Relaxed structures from a DFT study of an O vacancy near the interface of amorphous Al2O3 on amorphous In3GaZn2O8

They can include metastable forms and reference structures, such as a clean host or a free molecule. Learned potentials proposed many of the starting structures, and made any amorphous part.

A reaction's end (Al52Ga10H2In30O157Zn20), relaxed in HSE06:
271
Lattice="11 0 0 0 11 0 0 0 26.1985" pbc="T T T"
O 7.54 9.465 0.243
O 0.335 10.058 0.203
In 8.245 3.525 0.393
O 5.535 7.183 0.609
In 2.584 3.755 0.652
Zn 6.933 0.225 0.804
Zn 3.6 0.341 0.772
O 9.244 5.171 1.025
Ga 5.743 5.301 1.041
O 5.994 3.194 1.135
In 3.47 7.47 1.095
O 1.319 7.708 1.135
In 9.386 9.095 1.075
O 3.871 5.226 1.411
In 0.103 6.01 1.415
Zn 0.061 2.421 1.61
O 9.19 2.264 1.707
O 3.271 9.674 1.748
O 3.301 2.041 1.913
Zn 1.334 9.712 1.948
O 1.052 3.982 2.273
O 5.861 0.135 2.429
O 9.467 7.493 2.397
O 0.868 0.798 2.567
O 8.86 10.507 2.568
O 6.528 5.672 2.749
Zn 8.466 5.736 2.721
In 5.359 2.133 2.772
O 3.921 7.269 3.152
Zn 4.126 5.176 3.413
Ga 10.328 0.093 3.495
Ga 2.348 1.546 3.471
Zn 8.881 2.72 3.536
O 0.576 6.508 3.612
O 0.251 9.445 3.629
In 4.258 9.45 3.584
O 7.166 1.972 3.946
O 9.444 4.505 4.022
Ga 10.204 7.739 4.105
In 7.255 10.71 4.148
O 4.734 3.511 4.176
O 6.135 8.941 4.191
O 3.526 0.357 4.284
In 0.652 4.442 4.314
Zn 2.324 7.105 4.298
O 10.043 1.486 4.608
In 6.416 6.914 4.577
O 2.671 5.271 4.83
O 1.773 2.587 4.88
O 8.532 7.149 4.983
O 2.94 8.707 5.231
Zn 1.178 9.488 5.386
In 6.315 2.902 5.609
O 8.817 10.184 5.576
O 6.848 5.016 5.675
O 10.822 8.112 5.888
Zn 4.324 0.535 6.04
O 6.343 0.507 5.985
In 8.955 5 6.048
In 3.122 3.892 6.217
O 0.106 4.87 6.29
O 5.167 6.977 6.278
In 9.148 1.059 6.471
Zn 1.167 1.595 6.513
O 4.529 2.415 6.614
O 8.121 2.966 6.738
In 8.856 8.419 6.809
O 1.163 10.665 6.862
Zn 0.365 6.595 7.064
In 3.885 8.295 7.131
Zn 5.85 5.495 7.307
O 10.606 2.003 7.504
O 9.338 6.443 7.623
O 4.296 10.333 7.608
O 2.129 2.829 7.74
O 1.766 7.793 7.863
O 7.171 8.76 7.963
In 6.425 10.781 7.998
O 4.159 4.733 8.071
Ga 0.923 9.497 8.228
O 8.349 0.573 8.374
In 4.005 2.552 8.706
In 7.768 2.787 8.836
O 10.175 9.197 8.824
O 5.943 1.732 8.946
O 6.823 4.823 8.898
In 0.368 3.026 9.08
Zn 8.622 5.619 9.226
O 4.341 8.082 9.23
O 9.44 3.869 9.682
Zn 2.266 7.547 9.807
O 1.819 9.693 9.836
In 6.553 8.183 9.869
In 3.957 10.158 9.881
O 3.238 1.117 10.017
In 4.791 5.23 10.03
O 6.076 10.203 10.142
In 9.257 0.084 10.155
O 10.827 1.365 10.384
O 1.774 3.788 10.375
O 8.504 7.212 10.399
Ga 10.145 8.085 10.361
O 0.525 6.95 10.632
Zn 1.479 0.458 10.683
O 4.591 3.291 10.716
O 7.981 1.707 10.85
Zn 5.967 1.702 10.968
O 3.2 6.346 11.035
O 5.997 6.537 11.078
Ga 2.932 2.803 11.544
O 9.806 9.534 11.546
In 9.278 2.972 11.792
In 1.426 5.359 11.84
O 3.73 9.606 12.02
Zn 7.846 6.407 12.114
In 4.454 7.548 12.244
O 2.028 1.356 12.325
O 10.82 4.055 12.45
O 7.934 4.536 12.633
O 5.479 1.259 12.747
O 6.229 8.575 12.65
O 2.874 4.125 12.826
Zn 5.582 10.391 12.848
H 5.562 5.5 13.172
Ga 9.896 8.967 13.327
O 9.96 1.495 13.378
O 8.682 7.548 13.517
Ga 0.798 1.468 13.649
H 5.282 5.9 13.741
O 0.62 8.431 13.736
In 2.471 9.505 13.667
O 0.936 5.728 13.967
O 3.409 7.602 13.987
Al 0.027 4.28 14.166
Ga 5.652 2.354 14.26
Zn 3.89 4.019 14.394
Al 7.921 4.265 14.354
O 7.543 2.576 14.613
In 7.079 8.436 14.553
O 1.334 10.983 14.592
O 6.382 10.352 14.719
O 0.963 2.924 14.76
O 9.383 9.93 14.849
Al 0.794 7.124 14.932
O 9.533 4.641 15.065
In 9.027 1.117 15.223
O 7.25 5.593 15.379
O 3.051 9.38 15.749
O 4.046 5.702 15.844
Al 3.637 7.608 15.823
O 10.28 7.278 15.861
O 5.62 7.616 15.933
O 5.245 1.503 16.015
Al 8.907 6.153 16.064
O 1.948 6.866 16.209
Al 6.148 0.027 16.294
Al 9.783 8.953 16.3
Al 1.81 10.524 16.288
O 2.975 3.482 16.359
Al 5.723 5.791 16.413
Al 1.2 2.644 16.534
O 10.343 2.103 16.647
O 8.133 8.19 16.595
Al 2.417 5.182 16.686
O 7.838 0.346 16.817
O 2.002 1.132 16.927
Al 4.519 2.804 16.995
O 0.28 9.725 16.955
O 0.632 4.317 17.074
O 5.706 4.135 17.244
Al 9.778 3.608 17.411
O 5.527 9.785 17.39
Al 6.53 8.207 17.483
O 8.867 5.175 17.552
O 8.033 2.881 17.836
O 3.857 7.731 17.857
O 6.579 6.364 17.976
Al 7.243 4.439 18.122
O 2.592 10.252 18.24
Al 4.088 9.389 18.321
Al 7.9 1.227 18.355
O 2.545 5.309 18.446
O 4.163 2.018 18.509
Al 0.832 9.623 18.687
Al 2.508 1.125 18.751
O 1.402 2.581 18.836
Al 2.699 6.966 18.945
Al 1.097 4.386 19.069
O 6.448 0.609 19.167
O 10.17 3.501 19.2
O 1.315 7.999 19.163
O 6.821 8.524 19.232
O 10.146 9.101 19.285
O 9.318 0.894 19.368
O 0.025 5.76 19.455
O 0.776 0.218 19.57
Al 10.866 1.87 19.563
Al 7.192 6.796 19.702
O 7.473 4.752 19.879
Al 10.648 7.444 19.912
Al 5.047 1.544 19.997
Al 9.417 5.049 19.958
O 8.906 6.814 20.031
O 4.519 9.371 20.125
Al 6.36 9.995 20.272
Al 9.47 10.367 20.265
O 3.308 0.886 20.45
O 3.413 6.796 20.55
O 1.82 4.333 20.907
O 5.908 6.402 20.881
O 5.888 2.845 20.984
O 7.953 10.221 21.052
O 0.421 1.913 21.295
Al 6.111 4.647 21.33
Al 4.807 7.784 21.287
O 5.549 0.374 21.389
Al 0.945 0.201 21.468
Al 3.77 10.472 21.49
O 9.813 4.65 21.638
Al 2.922 5.516 21.647
O 0.124 7.438 21.626
O 2.048 9.819 21.55
O 10.393 10.427 21.742
O 6.149 8.804 21.949
Al 1.354 3.116 22.09
O 4.337 4.589 22.221
Al 6.489 1.688 22.31
Al 1.67 8.163 22.388
Al 0.085 5.768 22.522
O 3.607 8.293 22.575
Al 7.527 9.595 22.641
O 8.145 2.307 22.698
O 7.154 4.863 22.839
O 1.864 6.322 22.805
O 2.733 2.43 23.023
Al 8.796 4.115 22.984
O 0.616 4.064 23.334
O 3.954 10.922 23.295
O 0.999 0.416 23.437
Al 10.42 10.005 23.431
Al 4.121 3.405 23.52
O 8.944 8.914 23.463
O 7.003 0.094 23.555
O 5.558 2.382 23.694
O 9.783 5.899 23.762
Al 2.628 0.867 23.88
O 0.707 8.807 23.859
O 4.969 6.45 24.089
Al 6.514 5.775 24.236
Al 4.106 7.917 24.206
Al 8.531 1.521 24.261
Al 5.388 10.812 24.337
Al 9.21 7.394 24.407
O 9.81 0.326 24.563
O 9.325 3.365 24.603
O 7.515 7.13 24.83
O 5.351 9.108 24.804
Al 0.06 3.831 24.965
O 3.996 3.388 25.304
O 2.784 8.055 25.345
Al 0.513 0.592 25.353
O 2.33 0.613 25.555
O 7.443 1.792 25.647
Al 5.666 2.572 25.593
O 6.582 4.64 25.591
Al 0.981 8.405 25.619
O 5.173 0.756 25.829
O 10.22 7.78 25.791
Al 6.508 8.219 25.811
O 0.431 2.311 25.85
O 1.008 4.921 25.977

A reaction's end (Al52Ga10H2In30O157Zn20), relaxed in HSE06:
271
Lattice="11 0 0 0 11 0 0 0 26.1985" pbc="T T T"
O 7.536 9.463 0.245
O 0.333 10.057 0.203
In 8.244 3.523 0.393
O 5.53 7.178 0.605
In 2.58 3.754 0.652
Zn 6.929 0.225 0.804
Zn 3.599 0.341 0.773
O 9.24 5.171 1.024
Ga 5.739 5.297 1.041
O 5.991 3.197 1.136
In 3.467 7.467 1.095
O 1.315 7.706 1.137
In 9.382 9.093 1.079
O 3.868 5.224 1.411
In 0.101 6.007 1.421
Zn 0.06 2.421 1.611
O 9.188 2.265 1.708
O 3.27 9.673 1.746
O 3.3 2.042 1.913
Zn 1.332 9.711 1.949
O 1.049 3.981 2.277
O 5.858 0.136 2.429
O 9.464 7.491 2.402
O 0.868 0.797 2.566
O 8.859 10.507 2.568
O 6.525 5.671 2.749
Zn 8.463 5.734 2.721
In 5.357 2.134 2.774
O 3.92 7.267 3.151
Zn 4.127 5.177 3.413
Ga 10.328 0.091 3.495
Ga 2.347 1.545 3.47
Zn 8.882 2.723 3.538
O 0.574 6.506 3.615
O 0.25 9.443 3.63
In 4.258 9.45 3.581
O 7.166 1.974 3.941
O 9.444 4.507 4.024
Ga 10.202 7.737 4.11
In 7.255 10.71 4.147
O 4.731 3.512 4.179
O 6.135 8.94 4.189
O 3.529 0.359 4.282
In 0.651 4.442 4.321
Zn 2.322 7.104 4.298
O 10.045 1.485 4.606
In 6.417 6.913 4.58
O 2.671 5.272 4.833
O 1.775 2.584 4.88
O 8.53 7.149 4.99
O 2.942 8.706 5.226
Zn 1.177 9.483 5.387
In 6.321 2.898 5.611
O 8.819 10.18 5.574
O 6.848 5.012 5.676
O 10.823 8.109 5.89
Zn 4.323 0.536 6.04
O 6.347 0.512 5.981
In 8.955 5.006 6.052
In 3.133 3.887 6.21
O 0.104 4.868 6.299
O 5.174 6.977 6.284
In 9.151 1.055 6.467
Zn 1.177 1.582 6.509
O 4.535 2.414 6.617
O 8.135 2.963 6.73
In 8.859 8.422 6.817
O 1.186 10.655 6.865
Zn 0.368 6.595 7.075
In 3.887 8.302 7.126
Zn 5.851 5.49 7.311
O 10.618 1.971 7.51
O 9.337 6.448 7.628
O 4.301 10.339 7.608
O 2.135 2.825 7.731
O 1.771 7.79 7.872
O 7.178 8.784 7.976
In 6.418 10.794 7.999
O 4.167 4.726 8.085
Ga 0.938 9.49 8.234
O 8.348 0.577 8.373
In 4.005 2.557 8.711
In 7.783 2.789 8.829
O 10.184 9.204 8.825
O 5.949 1.743 8.931
O 6.841 4.804 8.888
In 0.379 3.028 9.063
Zn 8.621 5.625 9.24
O 4.33 8.09 9.212
O 9.459 3.867 9.669
Zn 2.326 7.546 9.825
In 6.556 8.207 9.876
O 1.816 9.704 9.85
In 3.95 10.134 9.906
O 3.259 1.11 10.027
In 4.819 5.226 10.044
In 9.271 0.074 10.142
O 6.066 10.226 10.168
O 10.823 1.381 10.395
O 1.802 3.763 10.362
O 8.532 7.215 10.407
Ga 10.166 8.08 10.358
O 0.559 6.954 10.617
Zn 1.48 0.474 10.676
O 4.612 3.286 10.737
Zn 5.981 1.69 10.939
O 7.985 1.693 10.854
O 6.047 6.556 11.017
O 3.236 6.332 11.064
O 9.82 9.534 11.54
Ga 2.955 2.788 11.553
In 9.318 2.951 11.767
In 1.429 5.349 11.797
O 3.753 9.528 12.045
Zn 7.813 6.403 12.118
O 2.05 1.341 12.327
O 10.852 4.048 12.43
In 4.545 7.382 12.414
O 7.958 4.509 12.59
O 5.415 1.246 12.717
O 6.252 8.571 12.672
O 2.829 4.088 12.85
Zn 5.515 10.348 12.795
H 5.271 5.822 13.348
Ga 9.888 8.954 13.314
O 9.985 1.487 13.373
O 8.675 7.544 13.524
Ga 0.824 1.467 13.652
O 0.601 8.429 13.742
In 2.455 9.486 13.652
Zn 4.016 4.926 14
O 0.967 5.722 13.97
O 3.286 7.569 14.044
Al 0.066 4.268 14.143
Ga 5.815 2.124 14.251
H 5.23 3.618 14.262
Al 7.932 4.26 14.304
O 7.603 2.552 14.589
In 7.104 8.503 14.568
O 1.331 10.97 14.588
O 6.344 10.434 14.695
O 0.949 2.906 14.778
O 9.373 9.931 14.837
Al 0.81 7.123 14.931
O 9.55 4.624 15.008
In 9.093 1.103 15.238
O 7.271 5.58 15.351
O 3.057 9.4 15.758
O 4.038 5.728 15.864
O 10.265 7.272 15.851
Al 3.607 7.636 15.87
O 5.62 7.643 15.925
O 5.223 1.554 15.958
Al 8.952 6.08 16.003
Al 6.127 0.051 16.302
O 1.923 6.86 16.251
Al 9.777 8.95 16.294
Al 1.802 10.526 16.284
O 2.944 3.487 16.428
Al 5.748 5.823 16.378
Al 1.229 2.655 16.548
O 8.107 8.301 16.598
O 10.349 2.087 16.677
Al 2.401 5.168 16.701
O 7.813 0.387 16.8
O 2.001 1.124 16.931
Al 4.486 2.846 16.987
O 0.272 9.724 16.952
O 0.606 4.314 17.094
O 5.714 4.149 17.189
Al 9.787 3.593 17.436
O 5.505 9.812 17.388
O 8.872 5.161 17.518
Al 6.528 8.233 17.477
O 8.029 2.884 17.846
O 3.849 7.742 17.862
O 6.59 6.375 17.952
Al 7.243 4.449 18.096
Al 4.079 9.4 18.334
O 2.58 10.252 18.255
Al 7.899 1.23 18.357
O 4.188 1.999 18.484
O 2.536 5.312 18.462
Al 2.513 1.127 18.747
Al 0.822 9.625 18.69
O 1.402 2.578 18.846
Al 2.687 6.97 18.948
Al 1.091 4.386 19.08
O 6.452 0.603 19.168
O 10.165 3.497 19.22
O 1.304 8.002 19.169
O 6.803 8.528 19.23
O 10.137 9.101 19.287
O 9.314 0.892 19.371
O 0.013 5.759 19.463
O 0.764 0.214 19.582
Al 10.865 1.865 19.57
Al 7.185 6.798 19.689
O 7.466 4.761 19.859
Al 10.64 7.445 19.915
Al 5.054 1.543 19.989
Al 9.408 5.05 19.97
O 8.896 6.816 20.03
O 4.514 9.377 20.131
Al 6.358 9.995 20.279
Al 9.468 10.367 20.269
O 3.318 0.894 20.439
O 3.405 6.803 20.551
O 1.812 4.334 20.913
O 5.901 6.404 20.871
O 5.889 2.848 20.976
O 7.95 10.216 21.055
O 0.416 1.912 21.303
Al 6.104 4.652 21.324
Al 4.801 7.786 21.29
O 5.551 0.378 21.39
Al 0.933 0.2 21.48
Al 3.766 10.482 21.489
O 9.803 4.653 21.647
Al 2.917 5.518 21.646
O 0.118 7.439 21.63
O 2.046 9.827 21.555
O 10.384 10.424 21.751
O 6.144 8.805 21.951
Al 1.349 3.116 22.095
O 4.332 4.589 22.215
Al 6.484 1.694 22.307
Al 1.666 8.165 22.39
Al 0.081 5.769 22.529
O 3.601 8.293 22.577
Al 7.524 9.592 22.644
O 8.14 2.304 22.698
O 7.148 4.864 22.834
O 1.86 6.323 22.807
O 2.731 2.429 23.023
Al 8.787 4.108 22.987
O 0.612 4.065 23.338
O 3.953 10.926 23.295
O 0.995 0.416 23.443
Al 10.412 9.999 23.439
Al 4.117 3.407 23.518
O 8.937 8.909 23.468
O 7.003 0.094 23.559
O 5.556 2.386 23.691
O 9.784 5.899 23.771
Al 2.625 0.868 23.883
O 0.704 8.806 23.862
O 4.965 6.449 24.082
Al 6.509 5.772 24.234
Al 4.102 7.916 24.208
Al 8.519 1.509 24.26
Al 5.386 10.812 24.338
Al 9.205 7.391 24.414
O 9.804 0.323 24.567
O 9.319 3.364 24.604
O 7.51 7.125 24.832
O 5.348 9.108 24.803
Al 0.053 3.833 24.967
O 3.992 3.39 25.301
O 2.781 8.054 25.346
Al 0.51 0.593 25.355
O 2.328 0.615 25.558
O 7.438 1.791 25.648
Al 5.664 2.577 25.592
O 6.575 4.633 25.585
Al 0.978 8.405 25.622
O 5.169 0.759 25.827
O 10.216 7.783 25.795
Al 6.504 8.218 25.811
O 0.426 2.311 25.851
O 1.004 4.921 25.98

A reaction's end (Al52Ga10In30O157Zn20), relaxed in HSE06:
269
Lattice="11 0 0 0 11 0 0 0 26.1985" pbc="T T T"
O 7.538 9.462 0.244
O 0.334 10.056 0.202
In 8.245 3.521 0.393
O 5.533 7.181 0.609
In 2.584 3.75 0.655
Zn 6.931 0.223 0.803
Zn 3.599 0.337 0.771
O 9.243 5.167 1.025
Ga 5.743 5.299 1.042
O 5.995 3.191 1.135
In 3.467 7.466 1.094
O 1.315 7.705 1.134
In 9.383 9.089 1.078
O 3.872 5.221 1.413
In 0.104 6.004 1.419
Zn 0.06 2.412 1.612
O 9.188 2.26 1.708
O 3.27 9.671 1.748
O 3.303 2.034 1.916
Zn 1.332 9.709 1.949
O 1.052 3.974 2.274
O 5.863 0.132 2.43
O 9.467 7.487 2.402
O 0.868 0.792 2.571
O 8.863 10.5 2.573
Zn 8.468 5.729 2.723
In 5.363 2.13 2.773
O 6.529 5.668 2.751
O 3.917 7.263 3.15
Zn 4.129 5.172 3.416
Ga 10.33 0.083 3.503
Ga 2.351 1.537 3.475
Zn 8.882 2.712 3.539
O 0.576 6.5 3.614
O 0.255 9.437 3.635
In 4.257 9.44 3.586
O 7.167 1.965 3.951
O 9.445 4.497 4.024
Ga 10.206 7.732 4.111
O 4.738 3.507 4.179
O 6.136 8.933 4.192
In 7.256 10.702 4.152
O 3.527 0.346 4.289
In 0.654 4.433 4.316
Zn 2.323 7.097 4.301
O 10.044 1.478 4.612
In 6.423 6.906 4.582
O 2.674 5.263 4.833
O 1.776 2.579 4.884
O 8.536 7.141 4.992
O 2.943 8.695 5.236
Zn 1.183 9.479 5.392
In 6.317 2.893 5.615
O 8.82 10.174 5.581
O 6.852 5.006 5.683
O 10.826 8.104 5.894
Zn 4.329 0.521 6.045
O 6.348 0.497 5.992
In 8.96 4.993 6.053
In 3.127 3.886 6.222
O 0.109 4.863 6.293
O 5.169 6.961 6.278
In 9.151 1.051 6.476
Zn 1.171 1.587 6.518
O 4.529 2.403 6.616
O 8.124 2.958 6.745
In 8.86 8.412 6.821
O 1.168 10.656 6.869
Zn 0.369 6.587 7.069
In 3.893 8.278 7.136
Zn 5.854 5.486 7.317
O 10.61 1.994 7.509
O 9.343 6.433 7.631
O 4.306 10.312 7.608
O 2.13 2.826 7.745
O 1.775 7.783 7.869
O 7.179 8.746 7.985
In 6.432 10.765 8.006
O 4.165 4.722 8.081
Ga 0.928 9.488 8.235
O 8.354 0.562 8.378
In 4.007 2.54 8.71
In 7.772 2.779 8.842
O 10.178 9.184 8.825
O 5.949 1.723 8.947
O 6.822 4.822 8.915
In 0.375 3.021 9.084
Zn 8.625 5.61 9.234
O 4.367 8.061 9.236
O 9.446 3.86 9.682
Zn 2.263 7.542 9.815
O 1.822 9.676 9.847
In 6.552 8.17 9.899
In 3.963 10.134 9.881
O 3.249 1.084 9.995
In 4.795 5.217 10.047
In 9.264 0.077 10.159
O 6.08 10.197 10.156
O 10.837 1.356 10.388
O 1.78 3.787 10.384
O 8.493 7.202 10.41
Ga 10.136 8.075 10.362
O 0.516 6.941 10.632
Zn 1.499 0.464 10.678
O 4.587 3.273 10.718
O 7.985 1.696 10.852
Zn 5.969 1.682 10.965
O 3.199 6.347 11.036
O 5.991 6.504 11.136
O 9.802 9.525 11.546
Ga 2.941 2.829 11.569
In 9.287 2.962 11.79
In 1.422 5.365 11.843
O 3.736 9.585 12.026
Zn 7.836 6.39 12.13
O 2.045 1.373 12.322
In 4.464 7.519 12.272
O 10.833 4.044 12.447
O 7.948 4.518 12.616
O 5.462 1.268 12.748
O 6.231 8.573 12.651
O 2.9 4.166 12.834
Zn 5.564 10.392 12.85
Ga 9.895 8.96 13.327
O 9.965 1.485 13.369
O 8.683 7.541 13.523
Ga 0.804 1.469 13.641
O 0.619 8.426 13.738
In 2.467 9.493 13.661
O 0.927 5.728 13.97
O 3.408 7.58 13.992
Ga 5.664 2.378 14.24
Al 0.023 4.278 14.163
Al 7.909 4.265 14.335
Zn 3.982 4.144 14.363
O 7.549 2.573 14.604
In 7.081 8.442 14.553
O 1.337 10.98 14.58
O 6.371 10.356 14.71
O 0.956 2.921 14.755
O 9.381 9.93 14.845
Al 0.788 7.122 14.938
O 9.523 4.642 15.048
In 9.031 1.117 15.217
O 7.239 5.611 15.34
O 3.046 9.376 15.738
O 4.047 5.705 15.831
Al 3.638 7.609 15.826
O 10.274 7.28 15.864
O 5.614 7.626 15.93
O 5.235 1.524 15.982
Al 8.904 6.147 16.038
O 1.948 6.864 16.209
Al 6.136 0.042 16.279
Al 9.777 8.955 16.299
Al 1.808 10.525 16.279
O 2.974 3.486 16.352
Al 5.728 5.799 16.392
Al 1.204 2.648 16.526
O 10.34 2.103 16.644
O 8.124 8.207 16.59
Al 2.41 5.177 16.679
O 7.826 0.358 16.805
O 2 1.132 16.918
O 0.277 9.727 16.948
Al 4.513 2.814 16.982
O 0.628 4.318 17.066
O 5.707 4.142 17.225
Al 9.774 3.607 17.407
O 5.519 9.8 17.382
O 8.856 5.173 17.527
Al 6.525 8.217 17.476
O 8.029 2.883 17.837
O 3.856 7.735 17.853
O 6.579 6.368 17.963
Al 7.239 4.443 18.113
O 2.59 10.254 18.232
Al 7.897 1.228 18.348
Al 4.086 9.394 18.319
O 2.542 5.31 18.44
O 4.168 2.017 18.495
Al 2.508 1.128 18.741
Al 0.83 9.625 18.68
O 1.401 2.583 18.828
Al 2.696 6.967 18.939
Al 1.094 4.388 19.063
O 6.448 0.609 19.165
O 10.168 3.504 19.195
O 1.312 8.001 19.157
O 6.814 8.528 19.225
O 10.143 9.103 19.277
O 9.317 0.894 19.361
O 0.019 5.761 19.447
O 0.775 0.219 19.565
Al 10.864 1.871 19.556
Al 7.188 6.798 19.692
O 7.471 4.757 19.87
Al 10.646 7.446 19.906
Al 5.048 1.547 19.988
Al 9.414 5.051 19.958
O 8.902 6.816 20.024
O 4.516 9.375 20.122
Al 6.358 9.998 20.268
Al 9.468 10.368 20.26
O 3.31 0.891 20.439
O 3.408 6.798 20.544
O 1.816 4.334 20.903
O 5.904 6.405 20.873
O 5.887 2.848 20.978
O 7.951 10.221 21.048
O 0.42 1.915 21.289
Al 6.107 4.651 21.326
Al 4.803 7.786 21.282
O 5.547 0.378 21.385
Al 0.942 0.202 21.465
O 2.049 9.822 21.547
Al 3.769 10.479 21.484
O 9.81 4.651 21.636
Al 2.919 5.517 21.642
O 0.123 7.439 21.62
O 10.391 10.426 21.737
O 6.145 8.807 21.944
Al 1.351 3.117 22.087
O 4.333 4.591 22.216
Al 6.485 1.692 22.306
Al 1.668 8.164 22.385
Al 0.082 5.769 22.521
O 3.604 8.289 22.573
Al 7.525 9.595 22.637
O 8.142 2.307 22.696
O 7.151 4.865 22.835
O 1.86 6.322 22.801
O 2.731 2.431 23.02
Al 8.793 4.114 22.982
O 0.612 4.063 23.333
O 3.953 10.923 23.291
O 0.997 0.417 23.433
Al 10.417 10.003 23.427
Al 4.118 3.407 23.518
O 8.94 8.913 23.458
O 7 0.093 23.552
O 5.556 2.385 23.69
O 9.78 5.902 23.759
Al 2.626 0.868 23.877
O 0.705 8.807 23.856
O 4.965 6.446 24.089
Al 6.512 5.773 24.236
Al 4.103 7.914 24.205
Al 8.528 1.519 24.258
Al 5.385 10.81 24.335
Al 9.206 7.394 24.406
O 9.808 0.324 24.559
O 9.323 3.366 24.601
O 7.512 7.129 24.829
O 5.348 9.106 24.802
Al 0.059 3.827 24.964
O 3.994 3.387 25.302
O 2.781 8.053 25.344
Al 0.512 0.59 25.351
O 2.329 0.612 25.552
O 7.442 1.79 25.644
Al 5.665 2.572 25.591
O 6.579 4.636 25.59
Al 0.978 8.404 25.618
O 5.171 0.755 25.827
O 0.426 2.306 25.85
O 10.216 7.782 25.789
Al 6.505 8.217 25.81
O 1.008 4.916 25.978
